Relaxed structures: P6222 TaGe2(0001) on P-3c1 Mg4Ta2O9(0001)

1 cell of TaGe2(0001) on 1 of Mg4Ta2O9(0001), with [2-1-10] along [11-20]; the film is strained by +3.8% and +3.8% in the plane and −1.7% along its normal. The learned potential PET-MAD placed the film on the substrate, for up to three pairs of terminations. DFT then relaxed up to 6 Å on each side of the interface, with the rest of the substrate held and the rest of the film rigid, and the same atoms of each slab alone.

The interface (12 Ge, 12 Mg, 27 O and 12 Ta atoms), relaxed in r2SCAN+rVV10:
63
Lattice="5.1353 0 0 -2.5676 4.4473 0 0 0 46.08" pbc="T T F"
Mg 0 2.961 6.63
O 1.677 0.121 7.017
O 4.188 1.387 7.014
O 1.836 2.927 7.017
Ta 2.567 4.443 7.847
Mg 2.567 1.479 8.379
O 0.747 1.298 9.333
O 3.316 3.148 9.335
O 1.068 4.444 9.333
Mg -0.001 2.964 10.202
Ta 0 0 10.828
O -0.748 1.55 11.647
O 1.6 3.025 11.647
O -0.851 4.32 11.647
Mg 2.568 1.482 12.6
Mg 0 2.965 13.052
O 3.419 0.127 14.005
O 0.968 1.423 14.005
O 3.316 2.897 14.005
Ta 0 0 14.814
Mg 2.568 1.482 15.483
O 1.486 0 16.316
O -0.743 1.287 16.316
O 1.825 3.161 16.316
Mg 0 2.965 17.149
Ta 0 0 17.817
O 0.748 1.55 18.627
O -1.6 3.025 18.627
O 0.851 4.32 18.627
Mg 2.568 1.482 19.58
Mg 0 2.965 20.031
O 1.716 0.127 20.985
O 4.167 1.423 20.985
O 1.819 2.897 20.985
Ta 2.561 4.441 21.797
Mg 2.563 1.493 22.454
O 1.027 4.429 23.222
O 0.767 1.248 23.339
O 3.285 3.204 23.329
Mg -0.025 2.915 24.066
Ta 5.015 0.051 24.823
O 4.097 1.574 25.337
O 1.419 3.084 25.448
O 1.218 0.029 26.258
Mg 2.419 1.664 26.305
Ge 1.074 2.864 28.444
Ta -1.394 4.279 28.408
Ge 3.899 1.32 28.475
Ge 2.454 0.629 30.59
Ge 2.453 3.493 30.606
Ta -0.105 2.069 30.761
Ge 1.223 1.321 32.893
Ge -1.443 2.808 32.894
Ta 1.169 4.293 32.856
Ge 3.734 1.324 35.104
Ge 1.179 2.806 35.101
Ta -1.393 4.289 35.098
Ge 2.421 0.605 37.257
Ta -0.115 2.062 37.331
Ge 2.493 3.53 37.252
Ta 1.186 4.306 39.288
Ge 1.248 1.249 39.534
Ge -1.452 2.957 39.533

The slab of P-3c1 Mg4Ta2O9(0001) alone (12 Mg, 27 O and 6 Ta atoms), relaxed in r2SCAN+rVV10:
45
Lattice="5.1353 0 0 -2.5676 4.4473 0 0 0 33.6" pbc="T T F"
Mg 0 2.961 7.112
O 1.677 0.121 7.5
O 4.188 1.387 7.497
O 1.836 2.927 7.5
Ta 2.567 4.443 8.33
Mg 2.567 1.479 8.862
O 0.747 1.298 9.816
O 3.316 3.148 9.818
O 1.068 4.444 9.816
Mg -0.001 2.964 10.685
Ta 0 0 11.311
O -0.748 1.55 12.13
O 1.6 3.025 12.13
O -0.851 4.32 12.13
Mg 2.568 1.482 13.084
Mg 0 2.965 13.535
O 3.419 0.127 14.488
O 0.968 1.423 14.488
O 3.316 2.897 14.488
Ta 0 0 15.298
Mg 2.568 1.482 15.966
O 1.486 0 16.799
O -0.743 1.287 16.799
O 1.825 3.161 16.799
Mg 0 2.965 17.632
Ta 0 0 18.3
O 0.748 1.55 19.11
O -1.6 3.025 19.11
O 0.851 4.32 19.11
Mg 2.568 1.482 20.063
Mg 0 2.965 20.515
O 1.716 0.127 21.468
O 4.167 1.423 21.468
O 1.819 2.897 21.468
Ta 0 0 22.284
Mg 2.567 1.483 22.914
O 3.634 0.003 23.785
O 0.752 1.301 23.785
O 3.316 3.146 23.786
Mg 0 2.967 24.757
Ta 0 0.002 25.269
O -0.728 1.514 26.107
O 1.621 3.063 26.107
O -0.895 4.323 26.107
Mg 2.567 1.484 26.448

The strained slab of P6222 TaGe2(0001) alone (12 Ge and 6 Ta atoms), relaxed in r2SCAN+rVV10:
18
Lattice="5.1353 0 0 -2.5676 4.4473 0 0 0 25.6" pbc="T T F"
Ge 3.679 1.244 7.127
Ge 1.233 2.97 7.13
Ta -1.397 4.332 7.455
Ta -0.111 2.104 9.442
Ge 2.51 0.691 9.452
Ge 2.405 3.519 9.452
Ge 1.181 1.36 11.667
Ge -1.4 2.849 11.668
Ta 1.174 4.328 11.694
Ge 3.735 1.363 13.906
Ge 1.179 2.845 13.902
Ta -1.392 4.329 13.9
Ge 2.422 0.644 16.059
Ta -0.115 2.102 16.133
Ge 2.493 3.57 16.054
Ta 1.187 4.346 18.09
Ge 1.249 1.288 18.335
Ge -1.452 2.996 18.334
